Relaxed structures: R-3m PtCoO2(0001) on Pm-3n V3Ge(100)

10 cells of PtCoO2(0001) on 3 of V3Ge(100), with [10-10] along [010]; the film is strained by +0.8% and −3.0% in the plane and +0.6% along its normal. The learned potential PET-MAD placed the film on the substrate, for up to three pairs of terminations. DFT then relaxed up to 6 Å on each side of the interface, with the rest of the substrate held and the rest of the film rigid, and the same atoms of each slab alone.

The interface (20 Co, 15 Ge, 40 O, 20 Pt and 45 V atoms), relaxed in r2SCAN+rVV10:
140
Lattice="4.7298 0 0 0 14.1894 0 0 0 35.84" pbc="T T F"
V 4.724 2.364 6.758
V 4.724 7.093 6.758
V 4.724 11.823 6.758
Ge 4.727 -0.001 7.7
Ge 4.727 4.729 7.7
Ge 4.727 9.459 7.7
V 2.363 1.23 7.917
V 2.363 3.496 7.905
V 2.363 5.96 7.917
V 2.363 8.226 7.905
V 2.363 10.689 7.917
V 2.363 12.956 7.905
V 0.002 2.365 8.883
V 0.002 7.095 8.883
V 0.002 11.825 8.883
V 1.189 0.002 10.162
V 3.545 0.002 10.162
Ge 2.367 2.367 10.236
V 1.189 4.732 10.162
V 3.545 4.732 10.162
Ge 2.367 7.097 10.236
V 1.189 9.461 10.162
V 3.545 9.462 10.162
Ge 2.367 11.827 10.236
V 0.003 2.365 11.36
V 0.003 7.095 11.36
V 0.003 11.825 11.36
Ge 0.013 0.005 12.528
V 2.378 1.188 12.539
V 2.378 3.545 12.538
Ge 0.012 4.727 12.528
V 2.376 5.911 12.523
V 2.34 8.278 12.524
Ge 4.704 9.461 12.525
V 2.341 10.643 12.524
V 2.377 13.011 12.523
V 4.712 7.091 13.717
V 4.713 11.831 13.717
V 0.027 2.367 13.754
Ge 2.34 7.096 14.82
Ge 2.341 11.826 14.819
V 1.23 0.015 14.879
Ge 2.408 2.367 14.86
V 1.228 4.718 14.879
V 3.568 4.737 14.902
V 1.115 9.461 14.91
V 3.457 9.461 14.863
V 3.57 14.186 14.903
V 4.681 7.112 16.231
V 4.683 11.811 16.232
V 0.092 2.366 16.258
V 2.439 1.166 17.126
V 2.437 3.567 17.126
V 2.47 5.93 17.085
V 2.162 8.301 17.079
V 2.161 10.622 17.078
V 2.474 12.993 17.084
Ge 0.093 4.765 17.15
Ge 4.523 9.462 17.167
Ge 0.096 14.157 17.151
Pt 3.523 2.372 19.133
Pt 1.134 6.65 19.093
Pt 3.559 7.989 19.127
Pt 3.559 10.945 19.125
Pt 1.133 12.283 19.092
Pt 1.113 0.971 19.221
Pt 1.114 3.775 19.222
Pt 3.491 5.148 19.23
Pt 1.205 9.466 19.215
Pt 3.489 13.785 19.23
O 3.501 2.372 21.333
O 3.5 5.209 21.348
O 1.136 6.628 21.309
O 3.51 8.04 21.308
O 1.145 9.467 21.332
O 3.51 10.894 21.307
O 1.135 12.306 21.309
O 3.5 13.725 21.348
O 1.132 0.962 21.351
O 1.132 3.782 21.351
Co 2.73 0.955 22.312
Co 0.364 2.372 22.318
Co 2.73 3.79 22.312
Co 0.368 5.216 22.307
Co 2.729 6.633 22.295
Co 0.372 8.047 22.294
Co 2.742 9.467 22.289
Co 0.372 10.887 22.294
Co 2.729 12.301 22.295
Co 0.368 13.718 22.307
O 4.325 0.948 23.29
O 1.963 2.372 23.292
O 4.326 3.797 23.29
O 1.964 5.215 23.286
O 4.326 6.636 23.28
O 1.969 8.053 23.278
O 4.331 9.467 23.278
O 1.969 10.881 23.278
O 4.326 12.298 23.28
O 1.964 13.719 23.286
Pt 4.326 0.954 25.287
Pt 1.961 2.373 25.287
Pt 4.326 3.792 25.287
Pt 1.961 5.211 25.287
Pt 4.326 6.63 25.287
Pt 1.961 8.049 25.287
Pt 4.326 9.468 25.287
Pt 1.961 10.887 25.287
Pt 4.326 12.306 25.287
Pt 1.961 13.725 25.287
O 4.327 0.957 27.257
O 1.962 2.376 27.257
O 4.327 3.795 27.257
O 1.962 5.214 27.257
O 4.327 6.633 27.257
O 1.962 8.052 27.257
O 4.327 9.47 27.257
O 1.962 10.889 27.257
O 4.327 12.308 27.257
O 1.962 13.727 27.257
Co 1.194 0.958 28.269
Co 3.559 2.377 28.269
Co 1.194 3.796 28.269
Co 3.559 5.215 28.269
Co 1.194 6.633 28.269
Co 3.559 8.052 28.269
Co 1.194 9.471 28.269
Co 3.559 10.89 28.269
Co 1.194 12.309 28.269
Co 3.559 13.728 28.269
O 2.784 0.958 29.154
O 0.419 2.377 29.154
O 2.784 3.796 29.154
O 0.419 5.215 29.154
O 2.784 6.634 29.154
O 0.419 8.053 29.154
O 2.784 9.472 29.154
O 0.419 10.891 29.154
O 2.784 12.31 29.154
O 0.419 13.729 29.154

The strained slab of R-3m PtCoO2(0001) alone (20 Co, 40 O and 20 Pt atoms), relaxed in r2SCAN+rVV10:
80
Lattice="4.7298 0 0 0 14.1894 0 0 0 23.04" pbc="T T F"
Pt 1.15 0.954 6.589
Pt 3.515 2.373 6.589
Pt 1.15 3.792 6.589
Pt 3.515 5.211 6.589
Pt 1.15 6.63 6.589
Pt 3.515 8.049 6.589
Pt 1.15 9.468 6.589
Pt 3.515 10.887 6.589
Pt 1.15 12.306 6.589
Pt 3.515 13.725 6.589
O 1.128 0.953 8.644
O 3.494 2.372 8.644
O 1.128 3.79 8.644
O 3.494 5.209 8.644
O 1.128 6.628 8.644
O 3.494 8.047 8.644
O 1.128 9.466 8.644
O 3.494 10.885 8.644
O 1.128 12.304 8.644
O 3.494 13.723 8.644
Co 2.724 0.953 9.621
Co 0.359 2.371 9.622
Co 2.724 3.79 9.621
Co 0.359 5.209 9.622
Co 2.724 6.628 9.622
Co 0.359 8.047 9.622
Co 2.724 9.466 9.622
Co 0.359 10.885 9.622
Co 2.724 12.304 9.621
Co 0.359 13.723 9.622
O 4.319 0.952 10.608
O 1.955 2.371 10.608
O 4.319 3.79 10.608
O 1.955 5.209 10.608
O 4.319 6.628 10.608
O 1.955 8.047 10.608
O 4.319 9.466 10.608
O 1.955 10.885 10.608
O 4.319 12.304 10.608
O 1.955 13.723 10.608
Pt 4.317 0.953 12.614
Pt 1.952 2.372 12.614
Pt 4.317 3.791 12.614
Pt 1.952 5.21 12.614
Pt 4.317 6.629 12.614
Pt 1.952 8.048 12.614
Pt 4.317 9.467 12.614
Pt 1.952 10.886 12.614
Pt 4.317 12.305 12.614
Pt 1.952 13.724 12.614
O 4.318 0.956 14.583
O 1.953 2.375 14.583
O 4.318 3.794 14.583
O 1.953 5.213 14.583
O 4.318 6.632 14.583
O 1.953 8.05 14.583
O 4.318 9.469 14.583
O 1.953 10.888 14.583
O 4.318 12.307 14.583
O 1.953 13.726 14.583
Co 1.185 0.957 15.596
Co 3.55 2.376 15.596
Co 1.185 3.795 15.596
Co 3.55 5.213 15.596
Co 1.185 6.632 15.596
Co 3.55 8.051 15.596
Co 1.185 9.47 15.596
Co 3.55 10.889 15.596
Co 1.185 12.308 15.596
Co 3.55 13.727 15.596
O 2.775 0.957 16.48
O 0.41 2.376 16.48
O 2.775 3.795 16.48
O 0.41 5.214 16.48
O 2.775 6.633 16.48
O 0.41 8.052 16.48
O 2.775 9.471 16.48
O 0.41 10.89 16.48
O 2.775 12.309 16.48
O 0.41 13.728 16.48

The interface (20 Co, 15 Ge, 40 O, 20 Pt and 45 V atoms), relaxed in r2SCAN+rVV10:
140
Lattice="4.7298 0 0 0 14.1894 0 0 0 35.84" pbc="T T F"
V 1.033 -0.001 6.931
V 3.694 -0.001 6.93
Ge 2.359 2.367 6.862
V 1.033 4.729 6.931
V 3.694 4.729 6.93
Ge 2.359 7.096 6.862
V 1.033 9.459 6.931
V 3.694 9.459 6.93
Ge 2.359 11.826 6.862
V 4.727 2.367 7.9
V 4.727 7.096 7.9
V 4.727 11.826 7.9
V 2.361 1.178 9.194
V 2.363 3.553 9.194
V 2.361 5.908 9.194
V 2.363 8.282 9.194
V 2.361 10.638 9.194
V 2.363 13.012 9.194
Ge 4.727 0 9.262
Ge 4.727 4.73 9.262
Ge 4.727 9.459 9.262
V 0 2.365 10.348
V 0 7.095 10.348
V 0 11.825 10.348
V 1.182 0 11.546
V 3.547 0 11.546
Ge 2.365 2.365 11.546
V 1.182 4.73 11.546
V 3.547 4.73 11.546
Ge 2.365 7.095 11.546
V 1.182 9.46 11.546
V 3.547 9.46 11.546
Ge 2.365 11.825 11.546
V 0.009 2.361 12.755
V 0.009 7.099 12.755
V 4.729 11.825 12.759
Ge 4.681 0.006 13.921
V 2.345 1.197 13.895
V 2.405 3.537 13.886
Ge 0.061 4.732 13.906
V 2.405 5.925 13.888
V 2.345 8.263 13.896
Ge 4.679 9.453 13.918
V 2.317 10.652 13.891
V 2.317 12.998 13.891
V 4.675 11.823 15.107
V 0.026 2.373 15.155
V 0.025 7.088 15.162
V 1.14 0.072 16.211
Ge 2.402 2.394 16.187
V 3.624 4.732 16.183
Ge 2.4 7.068 16.19
V 1.138 9.39 16.203
Ge 2.289 11.826 16.204
V 3.499 0.012 16.612
V 1.27 4.731 16.575
V 3.496 9.45 16.608
V 4.68 11.821 17.346
V 0.037 2.45 17.447
V 0.036 7.016 17.462
Pt 1.169 0.379 18.619
Pt 3.895 4.728 18.644
Pt 1.159 9.108 18.605
Pt 1.493 3.402 19.028
Pt 1.497 6.052 19.028
Pt 3.433 1.627 19.105
Pt 3.416 7.847 19.103
Pt 3.617 10.471 19.058
Pt 3.625 13.191 19.056
Pt 1.376 11.838 19.164
O 3.686 4.734 21.134
O 1.299 0.469 21.159
O 3.664 1.902 21.177
O 1.335 3.311 21.158
O 1.335 6.157 21.156
O 3.662 7.567 21.174
O 1.298 9 21.158
O 3.655 10.421 21.206
O 1.304 11.83 21.238
O 3.656 13.239 21.206
Co 0.546 1.891 22.132
Co 2.915 3.328 22.139
Co 0.542 4.735 22.123
Co 2.915 6.141 22.138
Co 0.545 7.579 22.13
Co 2.885 0.482 22.153
Co 2.884 8.987 22.152
Co 0.53 10.396 22.162
Co 2.899 11.83 22.186
Co 0.531 13.263 22.162
O 4.492 0.492 23.13
O 2.13 1.906 23.127
O 4.509 3.322 23.121
O 2.137 4.735 23.123
O 4.509 6.148 23.12
O 2.129 7.563 23.126
O 4.492 8.977 23.129
O 2.124 10.399 23.142
O 4.497 11.829 23.147
O 2.124 13.26 23.143
Pt 4.495 0.479 25.133
Pt 2.13 1.898 25.133
Pt 4.495 3.317 25.133
Pt 2.13 4.736 25.133
Pt 4.495 6.155 25.133
Pt 2.13 7.574 25.133
Pt 4.495 8.993 25.133
Pt 2.13 10.412 25.133
Pt 4.495 11.831 25.133
Pt 2.13 13.249 25.133
O 4.495 0.481 27.102
O 2.13 1.9 27.102
O 4.495 3.319 27.102
O 2.13 4.738 27.102
O 4.495 6.157 27.102
O 2.13 7.576 27.102
O 4.495 8.995 27.102
O 2.13 10.414 27.102
O 4.495 11.833 27.102
O 2.13 13.252 27.102
Co 1.363 0.482 28.115
Co 3.728 1.901 28.115
Co 1.363 3.32 28.115
Co 3.728 4.739 28.115
Co 1.363 6.158 28.115
Co 3.728 7.577 28.115
Co 1.363 8.996 28.115
Co 3.728 10.415 28.115
Co 1.363 11.834 28.115
Co 3.728 13.253 28.115
O 2.952 0.483 28.999
O 0.587 1.902 28.999
O 2.952 3.321 28.999
O 0.587 4.74 28.999
O 2.952 6.159 28.999
O 0.587 7.578 28.999
O 2.952 8.996 28.999
O 0.587 10.415 28.999
O 2.952 11.834 28.999
O 0.587 13.253 28.999
